Relaxed structures from a DFT study of a single Pt adatom on two layers of pseudomorphic Ru on Pt(111)

They can include metastable forms and reference structures, such as a clean host or a free molecule. Learned potentials proposed many of the starting structures, and made any amorphous part.

A clean slab (Pt48Ru32), relaxed in r2SCAN+rVV10 with the first 32 atoms held:
80
Lattice="11.1036 0 0 5.5518 9.616 0 0 0 24.6" pbc="T T F"
Pt 1.388 0.801 2
Pt 4.164 0.801 2
Pt 6.94 0.801 2
Pt 9.716 0.801 2
Pt 2.776 3.205 2
Pt 5.552 3.205 2
Pt 8.328 3.205 2
Pt 11.104 3.205 2
Pt 4.164 5.609 2
Pt 6.94 5.609 2
Pt 9.716 5.609 2
Pt 12.492 5.609 2
Pt 5.552 8.013 2
Pt 8.328 8.013 2
Pt 11.104 8.013 2
Pt 13.879 8.013 2
Pt 2.776 1.603 4.267
Pt 5.552 1.603 4.267
Pt 8.328 1.603 4.267
Pt 11.104 1.603 4.267
Pt 4.164 4.007 4.267
Pt 6.94 4.007 4.267
Pt 9.716 4.007 4.267
Pt 12.492 4.007 4.267
Pt 5.552 6.411 4.267
Pt 8.328 6.411 4.267
Pt 11.104 6.411 4.267
Pt 13.879 6.411 4.267
Pt 6.94 8.815 4.267
Pt 9.716 8.815 4.267
Pt 12.492 8.815 4.267
Pt 15.267 8.815 4.267
Pt 0 0 6.562
Pt 2.776 0 6.562
Pt 5.552 0 6.562
Pt 8.328 0 6.562
Pt 1.388 2.404 6.562
Pt 4.164 2.404 6.562
Pt 6.94 2.404 6.562
Pt 9.716 2.404 6.562
Pt 2.776 4.808 6.562
Pt 5.552 4.808 6.562
Pt 8.328 4.808 6.562
Pt 11.104 4.808 6.562
Pt 4.164 7.212 6.562
Pt 6.94 7.212 6.562
Pt 9.716 7.212 6.562
Pt 12.492 7.212 6.562
Ru 1.388 0.801 8.797
Ru 4.164 0.801 8.797
Ru 6.94 0.801 8.797
Ru 9.716 0.801 8.797
Ru 2.776 3.205 8.797
Ru 5.552 3.205 8.797
Ru 8.328 3.205 8.797
Ru 11.104 3.205 8.797
Ru 4.164 5.609 8.797
Ru 6.94 5.609 8.797
Ru 9.716 5.609 8.797
Ru 12.492 5.609 8.797
Ru 5.552 8.013 8.797
Ru 8.328 8.013 8.797
Ru 11.104 8.013 8.797
Ru 13.879 8.013 8.797
Ru 2.776 1.603 10.768
Ru 5.552 1.603 10.768
Ru 8.328 1.603 10.768
Ru 11.104 1.603 10.768
Ru 4.164 4.007 10.768
Ru 6.94 4.007 10.768
Ru 9.716 4.007 10.768
Ru 12.492 4.007 10.768
Ru 5.552 6.411 10.768
Ru 8.328 6.411 10.768
Ru 11.104 6.411 10.768
Ru 13.879 6.411 10.768
Ru 6.94 8.815 10.768
Ru 9.716 8.815 10.768
Ru 12.492 8.815 10.768
Ru 15.267 8.815 10.768

A clean slab (Pt48Ru32), relaxed in PBEsol with the first 32 atoms held:
80
Lattice="11.0829 0 0 5.5415 9.5981 0 0 0 24.5542" pbc="T T F"
Pt 1.385 0.8 1.996
Pt 4.156 0.8 1.996
Pt 6.927 0.8 1.996
Pt 9.697 0.8 1.996
Pt 2.771 3.199 1.996
Pt 5.541 3.199 1.996
Pt 8.312 3.199 1.996
Pt 11.083 3.199 1.996
Pt 4.156 5.599 1.996
Pt 6.927 5.599 1.996
Pt 9.697 5.599 1.996
Pt 12.468 5.599 1.996
Pt 5.541 7.998 1.996
Pt 8.312 7.998 1.996
Pt 11.083 7.998 1.996
Pt 13.854 7.998 1.996
Pt 2.771 1.6 4.259
Pt 5.542 1.6 4.259
Pt 8.312 1.6 4.259
Pt 11.083 1.6 4.259
Pt 4.156 3.999 4.259
Pt 6.927 3.999 4.259
Pt 9.697 3.999 4.259
Pt 12.468 3.999 4.259
Pt 5.541 6.399 4.259
Pt 8.312 6.399 4.259
Pt 11.083 6.399 4.259
Pt 13.854 6.399 4.259
Pt 6.927 8.798 4.259
Pt 9.698 8.798 4.259
Pt 12.468 8.798 4.259
Pt 15.239 8.798 4.259
Pt 0 0 6.545
Pt 2.771 0 6.545
Pt 5.542 0 6.545
Pt 8.312 0 6.545
Pt 1.385 2.4 6.545
Pt 4.156 2.4 6.545
Pt 6.927 2.4 6.545
Pt 9.697 2.4 6.545
Pt 2.771 4.799 6.545
Pt 5.541 4.799 6.545
Pt 8.312 4.799 6.545
Pt 11.083 4.799 6.545
Pt 4.156 7.199 6.545
Pt 6.927 7.199 6.545
Pt 9.697 7.199 6.545
Pt 12.468 7.199 6.545
Ru 1.385 0.8 8.771
Ru 4.156 0.8 8.771
Ru 6.927 0.8 8.771
Ru 9.697 0.8 8.771
Ru 2.771 3.199 8.771
Ru 5.541 3.199 8.771
Ru 8.312 3.199 8.771
Ru 11.083 3.199 8.771
Ru 4.156 5.599 8.771
Ru 6.927 5.599 8.771
Ru 9.697 5.599 8.771
Ru 12.468 5.599 8.771
Ru 5.541 7.998 8.771
Ru 8.312 7.998 8.771
Ru 11.083 7.998 8.771
Ru 13.854 7.998 8.771
Ru 2.771 1.6 10.742
Ru 5.542 1.6 10.742
Ru 8.312 1.6 10.742
Ru 11.083 1.6 10.742
Ru 4.156 3.999 10.742
Ru 6.927 3.999 10.742
Ru 9.697 3.999 10.742
Ru 12.468 3.999 10.742
Ru 5.541 6.399 10.742
Ru 8.312 6.399 10.742
Ru 11.083 6.399 10.742
Ru 13.854 6.399 10.742
Ru 6.927 8.798 10.742
Ru 9.698 8.798 10.742
Ru 12.468 8.798 10.742
Ru 15.239 8.798 10.742

A clean slab (Pt48Ru32), relaxed in RPBE with the first 32 atoms held:
80
Lattice="11.2939 0 0 5.6469 9.7808 0 0 0 25.0216" pbc="T T F"
Pt 1.412 0.815 2.034
Pt 4.235 0.815 2.034
Pt 7.059 0.815 2.034
Pt 9.882 0.815 2.034
Pt 2.824 3.26 2.034
Pt 5.647 3.26 2.034
Pt 8.47 3.26 2.034
Pt 11.294 3.26 2.034
Pt 4.235 5.705 2.034
Pt 7.059 5.705 2.034
Pt 9.882 5.705 2.034
Pt 12.706 5.705 2.034
Pt 5.647 8.151 2.034
Pt 8.47 8.151 2.034
Pt 11.294 8.151 2.034
Pt 14.117 8.151 2.034
Pt 2.824 1.63 4.34
Pt 5.647 1.63 4.34
Pt 8.47 1.63 4.34
Pt 11.294 1.63 4.34
Pt 4.235 4.075 4.34
Pt 7.059 4.075 4.34
Pt 9.882 4.075 4.34
Pt 12.706 4.075 4.34
Pt 5.647 6.521 4.34
Pt 8.47 6.521 4.34
Pt 11.294 6.521 4.34
Pt 14.117 6.521 4.34
Pt 7.059 8.966 4.34
Pt 9.882 8.966 4.34
Pt 12.706 8.966 4.34
Pt 15.529 8.966 4.34
Pt 0 0 6.674
Pt 2.824 0 6.674
Pt 5.647 0 6.674
Pt 8.47 0 6.674
Pt 1.412 2.445 6.674
Pt 4.235 2.445 6.674
Pt 7.059 2.445 6.674
Pt 9.882 2.445 6.674
Pt 2.824 4.89 6.674
Pt 5.647 4.89 6.674
Pt 8.47 4.89 6.674
Pt 11.294 4.89 6.674
Pt 4.235 7.336 6.674
Pt 7.059 7.336 6.674
Pt 9.882 7.336 6.674
Pt 12.706 7.336 6.674
Ru 1.412 0.815 8.94
Ru 4.235 0.815 8.94
Ru 7.059 0.815 8.94
Ru 9.882 0.815 8.94
Ru 2.824 3.26 8.94
Ru 5.647 3.26 8.94
Ru 8.47 3.26 8.94
Ru 11.294 3.26 8.94
Ru 4.235 5.705 8.94
Ru 7.059 5.705 8.94
Ru 9.882 5.705 8.94
Ru 12.706 5.705 8.94
Ru 5.647 8.151 8.94
Ru 8.47 8.151 8.94
Ru 11.294 8.151 8.94
Ru 14.117 8.151 8.94
Ru 2.824 1.63 10.932
Ru 5.647 1.63 10.932
Ru 8.47 1.63 10.932
Ru 11.294 1.63 10.932
Ru 4.235 4.075 10.932
Ru 7.059 4.075 10.932
Ru 9.882 4.075 10.932
Ru 12.706 4.075 10.932
Ru 5.647 6.521 10.932
Ru 8.47 6.521 10.932
Ru 11.294 6.521 10.932
Ru 14.117 6.521 10.932
Ru 7.059 8.966 10.932
Ru 9.882 8.966 10.932
Ru 12.706 8.966 10.932
Ru 15.529 8.966 10.932
